Relaxed structures: Ni(111) on SiO2(001) (α-cristobalite structure)

The metal film is strained to fit the substrate, and the learned potential PET-MAD placed it. DFT then relaxed the substrate's upper half and the film's two nearest planes, with the rest of the film rigid.

The substrate's slab alone (48 O and 24 Si atoms), relaxed in r2SCAN+rVV10:
72
Lattice="4.8969 0 0 0 14.6908 0 0 0 31.2635" pbc="T T F"
O 1.147 1.602 5.5
O 1.147 6.499 5.5
O 1.147 11.396 5.5
Si 1.541 2.886 6.191
Si 1.541 7.783 6.191
Si 1.541 12.68 6.191
O 3.012 3.51 6.319
O 3.012 8.407 6.319
O 3.012 13.304 6.319
O 0.602 3.777 7.143
O 0.602 8.673 7.143
O 0.602 13.57 7.143
Si 3.949 3.969 7.555
Si 3.949 8.866 7.555
Si 3.949 13.763 7.555
O 3.718 0.605 7.981
O 3.718 5.502 7.981
O 3.718 10.399 7.981
O 3.603 3.058 8.854
O 3.603 7.955 8.854
O 3.603 12.852 8.854
Si 3.369 1.516 9.265
Si 3.369 6.412 9.265
Si 3.369 11.309 9.265
O 1.819 1.313 9.672
O 1.819 6.21 9.672
O 1.819 11.107 9.672
O 4.269 1.137 10.552
O 4.269 6.034 10.552
O 4.269 10.931 10.552
Si 0.919 0.921 10.955
Si 0.919 5.818 10.955
Si 0.919 10.715 10.955
O 1.147 4.272 11.357
O 1.147 9.169 11.357
O 1.147 14.066 11.357
O 1.286 1.825 12.243
O 1.288 6.721 12.242
O 1.292 11.617 12.241
Si 1.517 3.37 12.645
Si 1.524 8.267 12.643
Si 1.53 13.162 12.639
O 3.08 13.376 13.033
O 3.062 3.586 13.055
O 3.07 8.476 13.053
O 0.615 3.764 13.926
O 0.624 8.661 13.925
O 0.633 13.554 13.924
Si 3.962 3.959 14.342
Si 3.972 8.861 14.336
Si 3.977 13.756 14.321
O 3.747 0.609 14.729
O 3.734 10.404 14.744
O 3.726 5.499 14.764
O 3.617 3.041 15.621
O 3.633 7.951 15.623
O 3.618 12.853 15.605
Si 3.397 1.504 16.038
Si 3.383 11.32 16.038
Si 3.396 6.421 16.059
O 1.831 11.128 16.436
O 1.852 1.291 16.452
O 1.849 6.248 16.489
O 4.336 1.036 17.267
O 4.336 5.958 17.291
O 4.317 10.876 17.278
Si 0.901 0.385 17.37
Si 0.902 5.313 17.384
Si 0.896 10.275 17.428
O 1.281 3.986 18.001
O 1.27 13.762 18.021
O 1.3 9.014 18.158

The substrate's slab alone (48 O and 24 Si atoms), relaxed in r2SCAN+rVV10:
72
Lattice="4.8969 0 0 0 14.6908 0 0 0 31.2635" pbc="T T F"
O 1.147 1.602 5.5
O 1.147 6.499 5.5
O 1.147 11.396 5.5
Si 1.541 2.886 6.191
Si 1.541 7.783 6.191
Si 1.541 12.68 6.191
O 3.012 3.51 6.319
O 3.012 8.407 6.319
O 3.012 13.304 6.319
O 0.602 3.777 7.143
O 0.602 8.673 7.143
O 0.602 13.57 7.143
Si 3.949 3.969 7.555
Si 3.949 8.866 7.555
Si 3.949 13.763 7.555
O 3.718 0.605 7.981
O 3.718 5.502 7.981
O 3.718 10.399 7.981
O 3.603 3.058 8.854
O 3.603 7.955 8.854
O 3.603 12.852 8.854
Si 3.369 1.516 9.265
Si 3.369 6.412 9.265
Si 3.369 11.309 9.265
O 1.819 1.313 9.672
O 1.819 6.21 9.672
O 1.819 11.107 9.672
O 4.269 1.137 10.552
O 4.269 6.034 10.552
O 4.269 10.931 10.552
Si 0.919 0.921 10.955
Si 0.919 5.818 10.955
Si 0.919 10.715 10.955
O 1.147 4.272 11.357
O 1.147 9.169 11.357
O 1.147 14.066 11.357
O 1.301 1.824 12.239
O 1.301 6.721 12.239
O 1.301 11.618 12.239
Si 1.528 3.37 12.64
Si 1.528 8.267 12.64
Si 1.528 13.164 12.64
O 3.076 3.586 13.044
O 3.076 8.483 13.044
O 3.076 13.38 13.044
O 0.629 3.761 13.924
O 0.629 8.658 13.924
O 0.629 13.555 13.924
Si 3.975 3.964 14.33
Si 3.975 8.861 14.33
Si 3.975 13.758 14.33
O 3.74 0.611 14.741
O 3.74 5.508 14.741
O 3.74 10.404 14.741
O 3.627 3.055 15.615
O 3.627 7.952 15.615
O 3.627 12.848 15.615
Si 3.396 1.52 16.041
Si 3.396 6.417 16.041
Si 3.396 11.314 16.041
O 1.848 1.327 16.454
O 1.848 6.224 16.454
O 1.848 11.121 16.454
O 4.334 1.06 17.274
O 4.334 5.957 17.274
O 4.334 10.854 17.274
Si 0.907 0.433 17.401
Si 0.907 5.33 17.401
Si 0.907 10.227 17.401
O 1.299 4.039 18.086
O 1.299 8.936 18.086
O 1.299 13.833 18.086

The strained film alone (56 Ni atoms), relaxed in r2SCAN+rVV10:
56
Lattice="4.8969 0 0 0 14.6908 0 0 0 31.2635" pbc="T T F"
Ni 0.561 1.85 20.335
Ni 3.009 1.85 20.335
Ni 1.96 3.948 20.335
Ni 4.409 3.948 20.335
Ni 0.911 6.047 20.335
Ni 3.359 6.047 20.335
Ni 2.31 8.146 20.335
Ni 4.758 8.146 20.335
Ni 1.261 10.244 20.335
Ni 3.709 10.244 20.335
Ni 0.211 12.343 20.335
Ni 2.66 12.343 20.335
Ni 1.61 14.442 20.335
Ni 4.059 14.442 20.335
Ni 0.387 0.449 22.323
Ni 2.835 0.449 22.323
Ni 1.786 2.548 22.323
Ni 4.234 2.548 22.323
Ni 0.736 4.646 22.323
Ni 3.185 4.646 22.323
Ni 2.136 6.745 22.323
Ni 4.584 6.745 22.323
Ni 1.086 8.844 22.323
Ni 3.535 8.844 22.323
Ni 0.037 10.942 22.323
Ni 2.485 10.942 22.323
Ni 1.436 13.041 22.323
Ni 3.884 13.041 22.323
Ni 1.613 1.145 24.321
Ni 4.061 1.145 24.321
Ni 0.563 3.244 24.321
Ni 3.012 3.244 24.321
Ni 1.963 5.342 24.321
Ni 4.411 5.342 24.321
Ni 0.913 7.441 24.321
Ni 3.362 7.441 24.321
Ni 2.312 9.54 24.321
Ni 4.761 9.54 24.321
Ni 1.263 11.638 24.321
Ni 3.711 11.638 24.321
Ni 0.214 13.737 24.321
Ni 2.662 13.737 24.321
Ni 0.447 1.844 26.322
Ni 2.895 1.844 26.322
Ni 1.846 3.943 26.322
Ni 4.295 3.943 26.322
Ni 0.797 6.042 26.322
Ni 3.245 6.042 26.322
Ni 2.196 8.14 26.322
Ni 4.644 8.14 26.322
Ni 1.146 10.239 26.322
Ni 3.595 10.239 26.322
Ni 0.097 12.338 26.322
Ni 2.546 12.338 26.322
Ni 1.496 14.436 26.322
Ni 3.945 14.436 26.322
